Relaxed structures: La4Ge2As

In La4Ge2As, one Ge atom in 8 was replaced by Al, Si or Ga. All runs used one cell of 28 atoms, in which the atoms and the lattice relaxed.

Al substituting for Ge in La4Ge2As (I-42d), 1 in 8, relaxed in r2SCAN:
28
Lattice="0.0051 0 -9.3427 -9.361 0 0.0051 0 9.3809 0" pbc="T T T"
La -6.384 0.629 -8.769
La -2.94 8.751 -8.85
Ge -3.49 2.343 -8.175
Ge -5.85 7.027 -8.19
La -6.403 4.061 -7.564
La -2.957 5.311 -7.565
As -9.347 4.692 -7
La -0.62 1.741 -6.469
La -8.666 7.646 -6.449
Ge -7.018 1.194 -5.835
Al -2.337 8.205 -5.838
La -4.054 1.741 -5.207
La -5.369 7.646 -5.222
As -4.688 4.692 -4.67
La -7.632 4.061 -4.106
La -1.717 5.311 -4.111
Ge -1.184 2.343 -3.501
Ge -8.185 7.027 -3.481
La -7.651 0.629 -2.901
La -1.734 8.751 -2.826
As -4.703 0.009 -2.33
La -4.054 2.956 -1.768
La -5.3 6.425 -1.787
Ge -7.02 3.51 -1.164
Ge -2.34 5.861 -1.167
La -0.626 2.956 -0.565
La -8.74 6.425 -0.541
As -9.337 0.009 0.002

Al substituting for Ge in La4Ge2As (I-42d), 1 in 8, relaxed in PBEsol:
28
Lattice="0.0069 0 -9.1581 -9.194 0 0.0069 0 9.2273 0" pbc="T T T"
As -9.165 0.007 -9.146
La -2.91 8.585 -8.718
La -6.244 0.641 -8.624
Ge -3.425 2.294 -8.005
Ge -5.73 6.915 -8.024
La -6.264 3.981 -7.379
La -2.936 5.225 -7.384
As -9.183 4.623 -6.858
La -0.62 1.706 -6.389
La -8.479 7.546 -6.357
Ge -6.891 1.178 -5.719
Al -2.294 8.07 -5.722
La -3.968 1.706 -5.055
La -5.303 7.546 -5.081
As -4.6 4.623 -4.579
La -7.518 3.981 -4.059
La -1.652 5.225 -4.06
Ge -1.163 2.294 -3.44
Ge -8.052 6.915 -3.413
La -7.539 0.641 -2.813
La -1.678 8.585 -2.727
As -4.617 0.007 -2.291
La -3.962 2.928 -1.762
La -5.219 6.297 -1.787
Ge -6.895 3.458 -1.14
Ge -2.298 5.753 -1.143
La -0.633 2.928 -0.524
La -8.57 6.297 -0.492

Al substituting for Ge in La4Ge2As (I-42d), 1 in 8, relaxed in HISS:
28
Lattice="0.0067 0 -9.3475 -9.362 0 0.0067 0 9.3834 0" pbc="T T T"
La -6.396 0.616 -8.761
La -2.933 8.768 -8.839
Ge -3.49 2.347 -8.179
Ge -5.849 7.028 -8.188
La -6.415 4.072 -7.578
La -2.94 5.303 -7.581
As -9.347 4.691 -7.004
La -0.609 1.754 -6.458
La -8.683 7.633 -6.448
Ge -7.017 1.194 -5.837
Al -2.336 8.21 -5.841
La -4.064 1.754 -5.223
La -5.352 7.633 -5.226
As -4.688 4.691 -4.67
La -7.619 4.072 -4.097
La -1.733 5.303 -4.1
Ge -1.183 2.347 -3.502
Ge -8.185 7.028 -3.486
La -7.638 0.616 -2.913
La -1.74 8.768 -2.842
As -4.701 0.008 -2.326
La -4.065 2.945 -1.756
La -5.289 6.438 -1.771
Ge -7.021 3.512 -1.163
Ge -2.34 5.864 -1.167
La -0.614 2.945 -0.578
La -8.753 6.438 -0.555
As -9.341 0.008 0

Al substituting for Ge in La4Ge2As (I-42d), 1 in 8, relaxed in HSE06:
28
Lattice="0.0061 0 -9.3323 -9.3524 0 0.0061 0 9.3754 0" pbc="T T T"
La -6.387 0.62 -8.754
La -2.933 8.755 -8.833
Ge -3.486 2.342 -8.165
Ge -5.843 7.023 -8.176
La -6.407 4.067 -7.558
La -2.944 5.299 -7.562
As -9.339 4.689 -6.991
La -0.611 1.751 -6.457
La -8.669 7.631 -6.443
Ge -7.011 1.193 -5.828
Al -2.334 8.202 -5.831
La -4.057 1.751 -5.205
La -5.352 7.631 -5.213
As -4.682 4.689 -4.665
La -7.614 4.067 -4.098
La -1.725 5.299 -4.101
Ge -1.183 2.342 -3.497
Ge -8.179 7.023 -3.48
La -7.634 0.62 -2.903
La -1.735 8.755 -2.83
As -4.695 0.007 -2.326
La -4.057 2.945 -1.758
La -5.286 6.43 -1.778
Ge -7.014 3.509 -1.162
Ge -2.337 5.859 -1.165
La -0.617 2.945 -0.572
La -8.741 6.43 -0.546
As -9.332 0.007 0.002

Si substituting for Ge in La4Ge2As (I-42d), 1 in 8, relaxed in r2SCAN:
28
Lattice="0.0018 0 -9.3175 -9.3402 0 0.0018 0 9.3387 0" pbc="T T T"
La -6.39 0.63 -8.763
La -2.946 8.705 -8.751
Ge -3.491 2.337 -8.152
Ge -5.847 7.003 -8.151
La -6.388 4.037 -7.54
La -2.944 5.31 -7.538
As -9.337 4.666 -6.988
La -0.633 1.713 -6.433
La -8.721 7.619 -6.435
Ge -7.004 1.176 -5.822
Si -2.334 8.161 -5.823
La -4.035 1.713 -5.213
La -5.287 7.619 -5.209
As -4.671 4.666 -4.656
La -7.62 4.037 -4.104
La -1.724 5.31 -4.108
Ge -1.177 2.337 -3.494
Ge -8.161 7.003 -3.494
La -7.618 0.63 -2.881
La -1.722 8.705 -2.895
As -4.669 0.001 -2.327
La -4.038 2.949 -1.777
La -5.302 6.392 -1.775
Ge -7.005 3.491 -1.163
Ge -2.335 5.847 -1.164
La -0.631 2.949 -0.552
La -8.708 6.392 -0.552
As 0 0.001 -0.002

Si substituting for Ge in La4Ge2As (I-42d), 1 in 8, relaxed in PBEsol:
28
Lattice="0.0016 0 -9.1451 -9.187 0 0.0016 0 9.1824 0" pbc="T T T"
La -6.266 0.637 -8.633
La -2.918 8.543 -8.619
Ge -3.437 2.299 -8.002
Ge -5.748 6.886 -7.999
La -6.263 3.952 -7.369
La -2.916 5.24 -7.366
As -9.184 4.588 -6.859
La -0.64 1.662 -6.344
La -8.563 7.513 -6.347
Ge -6.889 1.151 -5.714
Si -2.296 8.028 -5.715
La -3.951 1.662 -5.087
La -5.216 7.513 -5.082
As -4.594 4.588 -4.57
La -7.516 3.952 -4.06
La -1.676 5.24 -4.065
Ge -1.154 2.299 -3.429
Ge -8.031 6.886 -3.43
La -7.513 0.637 -2.796
La -1.673 8.543 -2.812
As -4.592 0.001 -2.283
La -3.955 2.921 -1.776
La -5.232 6.264 -1.773
Ge -6.89 3.437 -1.142
Ge -2.297 5.747 -1.143
La -0.638 2.921 -0.509
La -8.548 6.264 -0.511
As -0.001 0.001 -0.002

Si substituting for Ge in La4Ge2As (I-42d), 1 in 8, relaxed in HISS:
28
Lattice="0.0019 0 -9.32 -9.3392 0 0.0019 0 9.3394 0" pbc="T T T"
La -6.401 0.619 -8.756
La -2.935 8.717 -8.741
Ge -3.491 2.338 -8.154
Ge -5.845 7.004 -8.152
La -6.398 4.049 -7.552
La -2.931 5.301 -7.55
As -9.336 4.666 -6.99
La -0.622 1.724 -6.424
La -8.733 7.608 -6.428
Ge -7.003 1.175 -5.824
Si -2.334 8.162 -5.825
La -4.045 1.724 -5.225
La -5.274 7.608 -5.219
As -4.67 4.666 -4.657
La -7.608 4.049 -4.095
La -1.736 5.301 -4.099
Ge -1.177 2.338 -3.495
Ge -8.161 7.004 -3.495
La -7.605 0.619 -2.892
La -1.732 8.717 -2.908
As -4.668 0.001 -2.328
La -4.049 2.937 -1.768
La -5.29 6.404 -1.765
Ge -7.004 3.492 -1.164
Ge -2.335 5.846 -1.165
La -0.62 2.937 -0.561
La -8.718 6.404 -0.562
As -0.001 0.001 -0.002

Si substituting for Ge in La4Ge2As (I-42d), 1 in 8, relaxed in HSE06:
28
Lattice="0.0019 0 -9.3066 -9.3326 0 0.0019 0 9.3322 0" pbc="T T T"
La -6.394 0.622 -8.75
La -2.935 8.707 -8.734
Ge -3.488 2.336 -8.143
Ge -5.841 6.999 -8.14
La -6.391 4.043 -7.535
La -2.932 5.3 -7.532
As -9.329 4.663 -6.98
La -0.625 1.72 -6.421
La -8.725 7.605 -6.424
Ge -6.998 1.174 -5.815
Si -2.332 8.155 -5.816
La -4.039 1.72 -5.211
La -5.272 7.605 -5.206
As -4.667 4.663 -4.651
La -7.606 4.043 -4.096
La -1.732 5.3 -4.1
Ge -1.176 2.336 -3.49
Ge -8.155 6.999 -3.49
La -7.602 0.622 -2.881
La -1.729 8.707 -2.899
As -4.665 0 -2.325
La -4.043 2.938 -1.772
La -5.289 6.396 -1.769
Ge -6.999 3.489 -1.162
Ge -2.333 5.842 -1.163
La -0.622 2.938 -0.553
La -8.709 6.396 -0.555
As -0.001 0 -0.001

Ga substituting for Ge in La4Ge2As (I-42d), 1 in 8, relaxed in r2SCAN:
28
Lattice="0.0004 0 -9.3214 -9.3439 0 0.0004 0 9.3706 0" pbc="T T T"
La -6.38 0.63 -8.758
La -2.937 8.736 -8.789
Ge -3.485 2.345 -8.16
Ge -5.849 7.021 -8.171
La -6.391 4.056 -7.55
La -2.954 5.316 -7.545
As -9.336 4.684 -6.983
La -0.629 1.729 -6.448
La -8.69 7.643 -6.431
Ge -7.008 1.189 -5.826
Ga -2.336 8.187 -5.826
La -4.042 1.729 -5.204
La -5.325 7.643 -5.221
As -4.679 4.684 -4.668
La -7.624 4.056 -4.102
La -1.717 5.316 -4.107
Ge -1.186 2.345 -3.491
Ge -8.166 7.021 -3.48
La -7.635 0.63 -2.893
La -1.734 8.736 -2.862
As -4.689 0.007 -2.329
La -4.045 2.955 -1.774
La -5.295 6.418 -1.787
Ge -7.008 3.504 -1.165
Ge -2.336 5.86 -1.165
La -0.627 2.955 -0.556
La -8.721 6.418 -0.543
As -9.327 0.007 -0.001

Ga substituting for Ge in La4Ge2As (I-42d), 1 in 8, relaxed in PBEsol:
28
Lattice="0.0018 0 -9.1444 -9.1836 0 0.0018 0 9.2168 0" pbc="T T T"
La -2.912 8.572 -8.665
La -6.248 0.64 -8.62
Ge -3.428 2.3 -7.998
Ge -5.741 6.908 -8.011
La -6.259 3.975 -7.371
La -2.932 5.235 -7.37
As -9.178 4.612 -6.851
La -0.632 1.69 -6.37
La -8.511 7.541 -6.346
Ge -6.887 1.17 -5.714
Ga -2.295 8.056 -5.715
La -3.958 1.69 -5.06
La -5.262 7.541 -5.082
As -4.595 4.612 -4.577
La -7.514 3.975 -4.057
La -1.658 5.235 -4.06
Ge -1.162 2.3 -3.432
Ge -8.032 6.908 -3.416
La -7.525 0.64 -2.807
La -1.678 8.572 -2.764
As -4.605 0.005 -2.285
La -3.957 2.926 -1.769
La -5.218 6.29 -1.785
Ge -6.887 3.452 -1.142
Ge -2.296 5.755 -1.143
La -0.634 2.926 -0.517
La -8.557 6.29 -0.498
As -9.17 0.005 0.002

Ga substituting for Ge in La4Ge2As (I-42d), 1 in 8, relaxed in HISS:
28
Lattice="0.0013 0 -9.3305 -9.3485 0 0.0013 0 9.3749 0" pbc="T T T"
La -6.395 0.617 -8.755
La -2.928 8.754 -8.788
Ge -3.487 2.348 -8.168
Ge -5.85 7.023 -8.176
La -6.407 4.069 -7.568
La -2.939 5.307 -7.564
As -9.339 4.684 -6.99
La -0.617 1.743 -6.44
La -8.706 7.632 -6.429
Ge -7.011 1.189 -5.831
Ga -2.336 8.194 -5.831
La -4.056 1.743 -5.222
La -5.315 7.632 -5.232
As -4.682 4.684 -4.671
La -7.615 4.069 -4.094
La -1.733 5.307 -4.098
Ge -1.186 2.348 -3.494
Ge -8.171 7.023 -3.485
La -7.626 0.617 -2.906
La -1.745 8.754 -2.875
As -4.69 0.007 -2.329
La -4.059 2.944 -1.763
La -5.286 6.433 -1.775
Ge -7.011 3.507 -1.165
Ge -2.337 5.862 -1.166
La -0.615 2.944 -0.569
La -8.737 6.433 -0.556
As -9.332 0.007 -0.001

Ga substituting for Ge in La4Ge2As (I-42d), 1 in 8, relaxed in HSE06:
28
Lattice="0.0012 0 -9.3164 -9.3401 0 0.0012 0 9.3682 0" pbc="T T T"
La -2.93 8.744 -8.784
La -6.387 0.621 -8.748
Ge -3.483 2.344 -8.155
Ge -5.844 7.019 -8.164
La -6.399 4.064 -7.549
La -2.942 5.303 -7.546
As -9.332 4.682 -6.978
La -0.619 1.741 -6.441
La -8.692 7.63 -6.428
Ge -7.004 1.189 -5.822
Ga -2.334 8.188 -5.822
La -4.05 1.741 -5.204
La -5.317 7.63 -5.216
As -4.677 4.682 -4.665
La -7.61 4.064 -4.095
La -1.726 5.303 -4.098
Ge -1.185 2.344 -3.49
Ge -8.164 7.019 -3.48
La -7.622 0.621 -2.896
La -1.738 8.744 -2.861
As -4.685 0.006 -2.327
La -4.052 2.944 -1.765
La -5.283 6.425 -1.779
Ge -7.005 3.505 -1.164
Ge -2.335 5.857 -1.164
La -0.618 2.944 -0.563
La -8.727 6.425 -0.548
As -9.325 0.006 0
